Relaxed structures from a DFT study of Ni on Ga's site at the threading mixed (a+c) dislocation in GaN (P63mc)

They can include metastable forms and reference structures, such as a clean host or a free molecule. Learned potentials proposed many of the starting structures, and made any amorphous part.

The defect in the dipole's cell (Ga335N336Ni, net moment 3 μB), relaxed in r2SCAN:
672
Lattice="19.2073 -19.3712 2.4399 18.9034 19.3712 -3.2153 0 0 10.3674" pbc="T T T"
N 16.953 11.995 -1.868
N 21.708 9.211 -1.784
N 20.169 11.986 -1.759
N 23.336 11.996 -1.796
N 15.479 14.844 -1.813
N 18.728 14.768 -1.66
Ga 13.676 10.167 -1.553
N 21.921 14.762 -1.638
Ga 28.04 7.449 -1.509
Ga 26.449 10.163 -1.374
N 20.63 17.535 -1.433
N 17.454 17.571 -1.445
Ga 16.891 10.119 -1.277
Ga 15.338 12.949 -1.319
Ga 24.912 7.425 -1.201
Ga 20.114 10.131 -1.162
Ga 23.296 10.157 -1.195
Ga 24.937 12.915 -1.188
Ga 26.619 4.717 -1.125
Ga 18.546 7.351 -1.139
Ga 21.756 7.387 -1.093
Ga 18.573 12.898 -1.13
Ga 21.774 12.906 -1.091
Ga 17.155 15.699 -1.002
Ga 20.335 4.613 -0.909
Ga 23.511 4.647 -0.934
Ga 20.359 15.671 -0.94
Ga 28.591 2.091 -0.791
Ga 25.461 1.912 -0.689
Ga 19.084 18.451 -0.715
Ga 35.336 0.975 -0.631
Ga 32.203 1.266 -0.617
Ga 19.143 1.822 -0.619
Ga 22.304 1.865 -0.627
Ga 30.314 -0.508 -0.486
N 32.566 4.784 -0.375
Ga 21.062 -0.927 -0.29
Ga 24.223 -0.89 -0.316
Ga 27.363 -0.809 -0.33
N 7.079 4.641 -0.28
Ga 12.851 0.537 -0.125
Ga 34.169 3.786 -0.117
N 10.353 4.575 -0.112
N 8.861 7.397 -0.062
Ga 26.215 -3.632 0.027
Ga 9.882 0.84 0.03
Ga 3.568 0.918 0.049
Ga 6.732 0.911 0.038
N 31.309 -4.39 0.119
N 10.523 10.209 0.099
Ga 29.489 -3.551 0.245
N 12.118 7.325 0.22
Ga 16.794 -3.8 0.319
Ga 5.444 3.695 0.262
Ga 8.654 3.664 0.331
N 29.552 4.798 0.267
N 13.715 4.409 0.403
N 27.979 7.47 0.431
N 13.721 10.182 0.421
Ga 7.21 6.469 0.454
Ga 11.927 3.575 0.558
Ga 10.428 6.413 0.64
N 15.327 7.284 0.591
N 26.404 10.183 0.57
N 15.374 12.969 0.649
Ga 31.273 -6.287 0.725
N 12.202 -4.772 0.724
Ga 31.188 4.079 0.713
N 24.89 7.418 0.745
N 16.915 10.123 0.689
Ga 15.398 -6.588 0.833
N 26.593 4.69 0.817
N 18.564 7.331 0.824
N 20.113 10.135 0.8
N 23.276 10.167 0.761
N 18.572 12.917 0.83
N 24.893 12.946 0.761
N 10.641 -7.437 0.882
N 17.13 4.504 0.93
Ga 29.605 6.605 0.883
N 21.759 7.374 0.864
Ga 12.081 9.207 0.866
N 21.749 12.928 0.862
N 33.482 -1.653 0.997
N 23.523 4.622 1.017
Ga 13.672 6.289 1.018
N 17.133 15.726 0.959
N 20.323 15.703 1.017
N 20.363 4.581 1.051
Ga 28.016 9.274 1.059
Ga 13.693 12.058 1.071
N 7.548 -7.387 1.232
Ga 13.845 -4.065 1.185
Ga 33.129 -3.533 1.244
N 28.647 2.009 1.16
Ga 15.275 9.175 1.189
N 19.043 18.493 1.239
Ga 12.274 -6.585 1.333
N 9.224 -4.666 1.264
N 35.357 1.029 1.329
N 32.236 1.343 1.322
N 19.171 1.779 1.341
N 22.336 1.833 1.331
N 25.497 1.874 1.27
Ga 26.501 6.533 1.314
Ga 24.875 9.25 1.336
Ga 16.932 11.982 1.349
N 30.295 -0.528 1.439
N 16.014 1.634 1.356
Ga 28.193 3.837 1.408
Ga 16.951 6.4 1.405
Ga 18.509 9.2 1.401
Ga 21.715 9.225 1.445
Ga 23.338 11.991 1.435
Ga 15.45 14.799 1.399
Ga 10.69 -9.24 1.497
N 6.158 -4.608 1.492
Ga 20.19 6.452 1.55
Ga 23.369 6.481 1.52
Ga 20.156 11.975 1.464
N 11.202 -1.986 1.563
N 24.248 -0.926 1.639
N 27.378 -0.854 1.619
Ga 15.611 3.506 1.593
Ga 18.703 14.744 1.561
Ga 21.902 14.746 1.591
N 8.057 -1.851 1.681
N 14.766 -1.367 1.707
N 17.907 -1.06 1.727
N 21.086 -0.967 1.667
Ga 35.143 -0.855 1.74
Ga 18.813 3.652 1.749
Ga 25.137 3.733 1.685
Ga 9.162 -6.505 1.777
Ga 10.829 -3.824 1.847
N 4.895 -1.833 1.757
N 12.834 0.567 1.805
Ga 21.998 3.698 1.773
N 34.142 3.868 1.817
Ga 17.43 17.534 1.78
Ga 20.602 17.512 1.794
N 23.036 -3.713 1.949
Ga 32.114 -0.579 1.883
N 19.877 -3.752 2.024
N 26.245 -3.674 1.989
N 3.594 0.942 2.004
N 6.757 0.939 1.992
N 9.897 0.881 1.982
Ga 27.157 1.034 1.991
Ga 30.358 1.476 2.028
N 23.069 -14.725 2.123
Ga 7.765 -3.71 2.131
Ga 17.673 0.827 2.108
Ga 20.81 0.909 2.083
Ga 23.973 0.95 2.051
Ga 33.849 2.015 2.126
N 19.9 -14.721 2.191
N 21.625 -6.488 2.192
N 24.818 -6.459 2.174
N 29.514 -3.559 2.192
N 5.469 3.719 2.22
N 21.63 -11.98 2.271
N 24.828 -11.968 2.253
N 23.27 -9.225 2.263
N 26.488 -9.197 2.321
N 28.059 -6.397 2.325
N 16.772 -3.884 2.256
Ga 4.629 -3.692 2.251
Ga 14.655 0.575 2.252
N 8.685 3.698 2.294
N 16.783 -14.655 2.385
N 18.475 -11.968 2.433
N 20.094 -9.247 2.361
N 18.474 -6.539 2.374
Ga 19.559 -1.885 2.443
Ga 22.721 -1.841 2.388
Ga 25.886 -1.79 2.384
Ga 29.052 -1.665 2.36
Ga 12.88 -1.403 2.407
Ga 9.706 -1.005 2.384
Ga 6.52 -0.932 2.449
N 7.233 6.488 2.414
Ga 19.607 -18.452 2.523
Ga 16.394 -2.037 2.535
Ga 3.347 -0.924 2.486
N 11.96 3.595 2.517
N 31.065 3.759 2.528
N 16.937 -9.256 2.62
N 10.464 6.431 2.607
Ga 21.476 -15.684 2.723
N 31.341 -6.291 2.703
Ga 21.495 -4.623 2.693
Ga 24.672 -4.583 2.67
Ga 11.564 1.698 2.715
Ga 2.045 1.846 2.732
Ga 5.212 1.85 2.71
Ga 8.385 1.817 2.724
Ga 18.337 -15.676 2.837
N 15.334 -11.935 2.753
Ga 23.239 -7.371 2.846
N 15.339 -6.561 2.772
Ga 27.93 -4.494 2.798
N 29.543 6.539 2.821
N 12.117 9.199 2.839
Ga 20.063 -12.919 2.942
Ga 23.223 -12.908 2.853
Ga 21.698 -10.153 2.939
Ga 24.875 -10.125 2.913
Ga 26.444 -7.326 2.902
Ga 18.39 -4.684 2.86
Ga 7.1 4.614 2.941
Ga 32.671 4.684 2.872
Ga 28.085 -10.112 3.037
N 13.785 -9.24 3.011
Ga 20.09 -7.41 2.953
N 13.727 -3.782 3.003
N 13.734 6.298 2.996
N 27.967 9.243 3
N 13.717 12.069 3.045
Ga 18.553 -10.162 3.119
Ga 29.679 -7.271 3.139
Ga 10.359 4.532 3.101
Ga 16.939 -12.884 3.179
N 12.202 -11.895 3.201
Ga 16.968 -7.44 3.236
N 33.116 -3.531 3.199
Ga 8.85 7.38 3.154
N 15.307 9.173 3.161
N 12.213 -6.529 3.272
Ga 15.318 -4.722 3.329
N 28.095 3.743 3.347
N 26.445 6.488 3.258
N 24.847 9.233 3.283
Ga 10.489 10.196 3.311
N 16.954 11.995 3.316
Ga 15.412 -10.143 3.448
N 10.634 -9.207 3.439
Ga 31.359 -4.423 3.356
N 16.977 6.379 3.371
Ga 12.079 7.3 3.43
N 18.524 9.195 3.363
N 21.708 9.216 3.397
N 20.17 11.983 3.423
N 23.335 11.994 3.386
N 15.479 14.844 3.371
N 15.54 3.519 3.528
Ga 29.698 4.744 3.512
N 20.18 6.43 3.508
N 23.334 6.45 3.472
N 18.728 14.767 3.524
N 21.921 14.762 3.545
Ga 13.83 -12.802 3.596
N 25.068 3.68 3.632
Ga 13.757 4.419 3.641
Ga 13.677 10.167 3.631
Ga 13.838 -7.445 3.67
N 9.103 -6.464 3.72
N 35.108 -0.815 3.692
N 18.769 3.622 3.707
N 21.947 3.655 3.727
Ga 28.04 7.448 3.675
N 17.454 17.571 3.739
N 10.734 -3.741 3.783
N 32.083 -0.565 3.819
Ga 15.294 7.291 3.802
Ga 26.446 10.162 3.809
N 20.63 17.535 3.751
Ga 12.264 -10.107 3.869
Ga 16.894 10.119 3.907
Ga 15.339 12.948 3.865
Ga 12.349 -4.729 3.97
N 20.755 0.86 4.036
N 23.908 0.896 4.007
N 27.087 0.975 3.951
N 30.291 1.359 3.967
Ga 18.546 7.351 4.043
Ga 24.911 7.426 3.981
Ga 20.118 10.13 4.034
Ga 23.294 10.156 4.001
Ga 24.936 12.914 3.995
Ga 10.706 -7.417 4.126
N 7.699 -3.661 4.077
N 17.624 0.788 4.058
N 33.842 2.094 4.075
Ga 17.084 4.556 4.143
Ga 26.618 4.717 4.059
Ga 21.756 7.398 4.102
Ga 18.575 12.897 4.054
Ga 21.774 12.906 4.091
N 4.578 -3.653 4.203
Ga 33.465 -1.725 4.218
N 14.618 0.548 4.185
Ga 23.51 4.65 4.249
Ga 17.155 15.698 4.182
Ga 20.36 15.671 4.244
N 22.669 -1.892 4.343
N 25.835 -1.847 4.339
N 28.976 -1.756 4.315
N 12.826 -1.328 4.343
N 9.647 -0.953 4.344
Ga 20.337 4.617 4.275
N 19.508 -1.939 4.398
N 3.297 -0.883 4.441
N 6.463 -0.885 4.405
Ga 28.59 2.091 4.393
N 19.63 -18.421 4.479
Ga 7.574 -7.387 4.473
Ga 9.253 -4.692 4.508
N 16.392 -2.114 4.486
Ga 25.46 1.913 4.494
Ga 19.084 18.451 4.469
N 21.445 -4.663 4.645
N 24.644 -4.618 4.63
Ga 35.336 0.976 4.553
Ga 32.203 1.266 4.567
Ga 15.989 1.71 4.578
Ga 19.144 1.823 4.565
Ga 22.304 1.866 4.557
N 21.494 -15.661 4.677
Ga 6.151 -4.624 4.728
Ga 30.313 -0.507 4.698
N 11.501 1.781 4.673
N 1.997 1.888 4.685
N 5.168 1.89 4.665
N 8.345 1.865 4.681
N 18.343 -15.642 4.787
N 23.233 -12.891 4.808
N 23.22 -7.386 4.801
N 18.315 -4.741 4.805
N 27.921 -4.545 4.769
Ga 11.15 -2.073 4.796
N 32.566 4.784 4.808
N 20.056 -12.902 4.891
N 21.683 -10.151 4.89
N 24.881 -10.122 4.871
N 20.046 -7.429 4.9
N 26.448 -7.342 4.866
Ga 8.026 -1.885 4.908
Ga 14.737 -1.285 4.944
Ga 17.886 -0.998 4.948
Ga 21.062 -0.927 4.894
Ga 24.223 -0.889 4.868
Ga 27.363 -0.809 4.853
N 7.079 4.641 4.903
N 28.109 -10.112 5.003
Ga 4.866 -1.855 4.985
N 16.91 -12.861 5.12
N 18.518 -10.161 5.064
N 29.715 -7.288 5.113
Ga 12.851 0.537 5.059
Ga 34.169 3.786 5.067
N 10.353 4.575 5.072
N 8.861 7.397 5.121
Ga 18.094 -17.506 5.242
N 16.901 -7.47 5.179
Ga 23.012 -3.678 5.176
Ga 26.215 -3.632 5.211
Ga 9.882 0.84 5.214
Ga 3.568 0.918 5.233
Ga 6.732 0.911 5.222
N 15.202 -4.813 5.267
N 31.309 -4.391 5.302
Ga 19.864 -3.712 5.256
N 10.523 10.209 5.283
Ga 19.953 -14.756 5.426
Ga 23.106 -14.752 5.352
N 15.357 -10.16 5.389
Ga 21.625 -6.462 5.424
Ga 24.802 -6.431 5.4
Ga 29.489 -3.551 5.428
Ga 5.444 3.695 5.446
N 12.118 7.325 5.404
N 13.762 -12.843 5.536
Ga 21.661 -11.991 5.504
Ga 24.839 -11.977 5.479
Ga 23.276 -9.215 5.492
Ga 26.475 -9.191 5.543
Ga 28.023 -6.377 5.544
Ga 16.794 -3.8 5.503
Ga 8.654 3.664 5.515
N 29.552 4.798 5.451
Ga 16.858 -14.707 5.626
Ga 20.12 -9.238 5.598
N 13.765 -7.479 5.61
Ga 18.496 -6.51 5.615
N 13.715 4.409 5.587
Ga 7.21 6.469 5.638
N 27.979 7.47 5.615
N 13.722 10.181 5.604
Ga 18.527 -11.987 5.672
Ga 11.927 3.575 5.742
N 12.201 -10.136 5.808
Ga 10.428 6.413 5.824
N 15.327 7.284 5.775
N 26.4 10.182 5.754
N 15.376 12.968 5.833
Ga 16.984 -9.267 5.862
Ga 31.274 -6.287 5.909
N 12.202 -4.773 5.908
Ga 31.188 4.079 5.897
N 24.891 7.417 5.927
N 16.918 10.122 5.873
N 23.274 10.167 5.95
N 24.89 12.944 5.944
Ga 15.4 -11.973 5.994
Ga 15.398 -6.588 6.017
N 26.593 4.69 6.001
N 18.562 7.33 6.006
Ga 12.081 9.207 6.05
N 20.113 10.135 5.99
N 18.575 12.914 6.014
N 21.749 12.93 6.045
N 10.641 -7.437 6.065
N 17.13 4.504 6.114
Ga 29.605 6.604 6.067
N 21.76 7.379 6.056
N 17.134 15.725 6.143
N 33.482 -1.653 6.181
N 20.364 4.587 6.235
N 23.523 4.625 6.2
Ga 13.672 6.289 6.201
Ga 28.014 9.273 6.242
N 20.324 15.704 6.2
Ga 13.842 -9.27 6.255
N 28.647 2.009 6.343
Ga 13.694 12.057 6.255
Ga 12.271 -11.933 6.443
N 7.548 -7.388 6.416
N 9.224 -4.667 6.448
Ga 13.845 -4.065 6.369
Ga 33.129 -3.533 6.428
Ga 15.276 9.174 6.372
N 19.043 18.493 6.423
Ga 12.274 -6.585 6.516
N 35.357 1.029 6.512
N 32.235 1.343 6.506
N 16.014 1.634 6.54
N 19.172 1.781 6.524
N 22.336 1.835 6.515
N 25.497 1.874 6.453
Ga 26.501 6.533 6.498
Ga 24.869 9.245 6.525
Ga 16.935 11.98 6.532
N 30.295 -0.529 6.623
Ga 28.193 3.837 6.592
Ga 16.95 6.4 6.589
Ga 18.513 9.195 6.589
Ni 21.714 9.228 6.63
Ga 23.332 11.99 6.623
Ga 15.45 14.799 6.583
Ga 10.689 -9.24 6.681
N 6.158 -4.609 6.676
N 11.202 -1.987 6.746
Ga 20.187 6.46 6.737
Ga 23.371 6.485 6.707
Ga 20.164 11.974 6.653
Ga 18.704 14.743 6.745
N 24.248 -0.925 6.823
N 27.378 -0.854 6.803
Ga 15.611 3.506 6.777
Ga 21.902 14.747 6.775
N 8.057 -1.851 6.865
N 4.895 -1.833 6.941
N 14.766 -1.367 6.89
N 17.907 -1.059 6.91
N 21.086 -0.966 6.851
Ga 35.143 -0.855 6.924
Ga 18.813 3.654 6.932
Ga 25.137 3.734 6.869
Ga 9.161 -6.505 6.96
Ga 10.829 -3.824 7.031
N 12.834 0.567 6.989
Ga 21.999 3.7 6.957
N 34.142 3.868 7.001
Ga 17.43 17.534 6.963
Ga 20.602 17.512 6.978
N 23.036 -3.713 7.133
Ga 32.114 -0.579 7.066
N 18.045 -17.457 7.195
N 19.877 -3.751 7.208
N 26.245 -3.674 7.173
N 3.594 0.942 7.188
N 6.757 0.939 7.176
N 9.897 0.881 7.166
Ga 23.973 0.95 7.234
Ga 27.157 1.034 7.175
Ga 30.357 1.474 7.211
N 23.069 -14.725 7.307
Ga 7.764 -3.71 7.315
Ga 17.674 0.828 7.291
Ga 20.81 0.91 7.267
Ga 33.849 2.015 7.31
N 19.9 -14.721 7.375
N 24.828 -11.968 7.437
N 23.27 -9.225 7.446
N 21.625 -6.488 7.375
N 24.819 -6.459 7.358
N 16.772 -3.884 7.44
Ga 4.629 -3.692 7.434
N 29.514 -3.559 7.375
Ga 14.655 0.575 7.436
N 5.469 3.719 7.404
N 21.63 -11.98 7.455
N 20.094 -9.247 7.545
N 26.488 -9.197 7.505
N 28.059 -6.398 7.509
Ga 29.052 -1.665 7.544
N 8.685 3.698 7.477
N 16.783 -14.655 7.569
N 18.475 -11.968 7.617
N 18.474 -6.539 7.558
Ga 19.559 -1.885 7.627
Ga 22.721 -1.84 7.572
Ga 25.886 -1.79 7.567
Ga 12.88 -1.403 7.59
Ga 9.706 -1.005 7.568
Ga 6.52 -0.932 7.633
N 7.233 6.488 7.598
Ga 19.607 -18.452 7.706
Ga 16.394 -2.037 7.719
Ga 3.347 -0.924 7.67
N 11.96 3.595 7.7
N 31.065 3.759 7.713
N 16.937 -9.256 7.804
N 10.464 6.431 7.79
Ga 21.476 -15.684 7.907
N 15.334 -11.935 7.937
N 31.341 -6.291 7.887
Ga 21.495 -4.623 7.876
Ga 24.672 -4.583 7.854
Ga 11.564 1.698 7.898
Ga 2.045 1.846 7.915
Ga 5.212 1.85 7.893
Ga 8.385 1.817 7.908
Ga 18.337 -15.676 8.021
Ga 23.223 -12.908 8.037
Ga 23.239 -7.371 8.03
N 15.339 -6.561 7.956
Ga 18.39 -4.684 8.044
Ga 27.93 -4.494 7.982
N 29.544 6.539 8.005
N 12.116 9.199 8.022
Ga 20.063 -12.919 8.126
Ga 21.698 -10.153 8.123
Ga 24.875 -10.125 8.096
Ga 20.09 -7.41 8.136
Ga 26.444 -7.326 8.086
Ga 7.1 4.614 8.125
Ga 32.671 4.685 8.055
Ga 28.085 -10.112 8.22
N 13.785 -9.24 8.195
N 13.726 -3.782 8.186
N 13.734 6.298 8.179
N 27.968 9.243 8.183
N 13.716 12.069 8.228
Ga 18.552 -10.162 8.303
Ga 29.679 -7.271 8.323
Ga 10.359 4.532 8.284
Ga 8.85 7.38 8.338
N 15.305 9.173 8.344
Ga 16.938 -12.884 8.362
N 12.202 -11.895 8.384
Ga 16.968 -7.44 8.42
N 33.117 -3.531 8.383
N 26.445 6.488 8.442
N 12.212 -6.529 8.456
Ga 15.318 -4.722 8.513
Ga 31.36 -4.423 8.539
N 28.095 3.743 8.531
N 18.52 9.194 8.548
N 24.852 9.232 8.469
Ga 10.489 10.196 8.494
Ga 15.412 -10.143 8.632
N 10.633 -9.208 8.622
N 16.976 6.379 8.555
Ga 12.079 7.3 8.613
N 15.54 3.519 8.712
Ga 29.698 4.745 8.695
N 20.176 6.425 8.691
N 23.338 6.445 8.655
Ga 13.829 -12.802 8.78
N 25.069 3.679 8.815
Ga 13.757 4.419 8.825
Ga 13.838 -7.445 8.853
N 9.101 -6.465 8.904
N 35.108 -0.815 8.876
N 18.768 3.62 8.89
N 21.947 3.655 8.911
N 10.734 -3.741 8.967
N 32.083 -0.565 9.002
Ga 15.294 7.291 8.986
Ga 12.263 -10.107 9.052
N 27.088 0.974 9.135
N 30.29 1.359 9.15
Ga 12.349 -4.729 9.153
N 17.624 0.787 9.241
N 20.755 0.86 9.22
N 23.908 0.895 9.19
Ga 10.705 -7.417 9.309
N 7.698 -3.661 9.261
N 33.842 2.094 9.259
Ga 17.084 4.555 9.327
N 4.578 -3.653 9.386
Ga 33.465 -1.725 9.401
N 14.618 0.547 9.369
N 22.669 -1.892 9.526
N 25.835 -1.848 9.522
N 28.976 -1.756 9.498
N 12.826 -1.329 9.526
N 9.646 -0.953 9.527
N 19.508 -1.939 9.581
N 3.297 -0.883 9.624
N 6.463 -0.885 9.588
N 19.63 -18.421 9.663
Ga 7.572 -7.388 9.657
Ga 9.252 -4.692 9.691
N 16.391 -2.115 9.67
N 21.445 -4.663 9.829
N 24.644 -4.618 9.814
Ga 15.989 1.71 9.762
N 5.168 1.89 9.848
N 21.494 -15.661 9.861
Ga 6.15 -4.624 9.912
N 11.501 1.781 9.857
N 1.997 1.888 9.869
N 8.345 1.865 9.865
N 18.343 -15.642 9.97
N 23.233 -12.891 9.991
N 23.22 -7.386 9.985
N 26.448 -7.342 10.049
N 18.315 -4.741 9.989
N 27.921 -4.545 9.953
Ga 11.15 -2.073 9.979
N 20.056 -12.902 10.075
N 21.683 -10.151 10.074
N 24.881 -10.122 10.054
N 20.046 -7.429 10.084
Ga 8.026 -1.885 10.091
Ga 14.737 -1.285 10.128
Ga 17.886 -0.998 10.132
N 18.518 -10.161 10.248
N 28.109 -10.112 10.186
Ga 4.866 -1.855 10.169
N 16.91 -12.861 10.304
N 29.715 -7.288 10.297
Ga 18.094 -17.506 10.425
N 16.901 -7.47 10.362
Ga 19.864 -3.712 10.44
Ga 23.012 -3.678 10.36
Ga 23.106 -14.752 10.536
N 15.202 -4.813 10.45
Ga 19.953 -14.756 10.609
N 15.357 -10.16 10.573
Ga 21.625 -6.462 10.607
Ga 24.802 -6.431 10.584
N 13.763 -12.843 10.72
Ga 21.661 -11.991 10.687
Ga 24.839 -11.977 10.662
Ga 23.276 -9.215 10.676
Ga 26.474 -9.191 10.727
Ga 28.023 -6.377 10.727
Ga 16.858 -14.707 10.809
Ga 20.12 -9.238 10.781
N 13.765 -7.479 10.794
Ga 18.496 -6.51 10.799
Ga 18.527 -11.987 10.856
N 12.202 -10.136 10.992
Ga 16.985 -9.267 11.045
Ga 15.4 -11.972 11.178
Ga 13.843 -9.27 11.438
Ga 12.271 -11.933 11.627
N 18.045 -17.457 12.379
